Relaxed surfaces of YInTe2 (P63/mmc)

Miller indices refer to the conventional cell with roughly a = 4.3 Å, c = 16.3 Å. A slab's termination, or an adsorbate's site, needn't be the most stable one. Unless it was free, the lattice is the bulk crystal's, which may come from another functional.

A (0001) slab (4 In, 8 Te and 4 Y atoms), relaxed in r2SCAN+rVV10:
16
Lattice="4.3481 0 0 0 7.5312 0 0 0 31.6021" pbc="T T F"
In 2.174 1.185 8.061
Te 0 2.532 9.921
Te 2.174 6.267 9.946
Y 0 -0.001 11.692
Y 2.174 3.792 11.743
Te 2.174 1.273 13.505
Te 0 5.027 13.517
In 0 2.518 15.734
In 2.174 6.284 15.868
Te 2.174 1.261 18.085
Te 0 5.039 18.097
Y 0 0.026 19.859
Y 2.174 3.765 19.91
Te 0 2.501 21.656
Te 2.174 6.298 21.681
In 0 4.951 23.541

A (0001) slab (2 In, 4 Te and 2 Y atoms), relaxed in r2SCAN+rVV10 with the first 3 atoms held:
8
Lattice="4.3481 0 0 -2.1741 3.7656 0 0 0 29.3153" pbc="T T F"
In 2.174 1.255 13.514
Te 0 2.51 15.801
Y 0 0 17.59
Te 2.174 1.255 7.995
Y 0 0 9.589
Te 0 2.51 11.571
Te 2.174 1.255 19.503
In 0 2.51 21.476
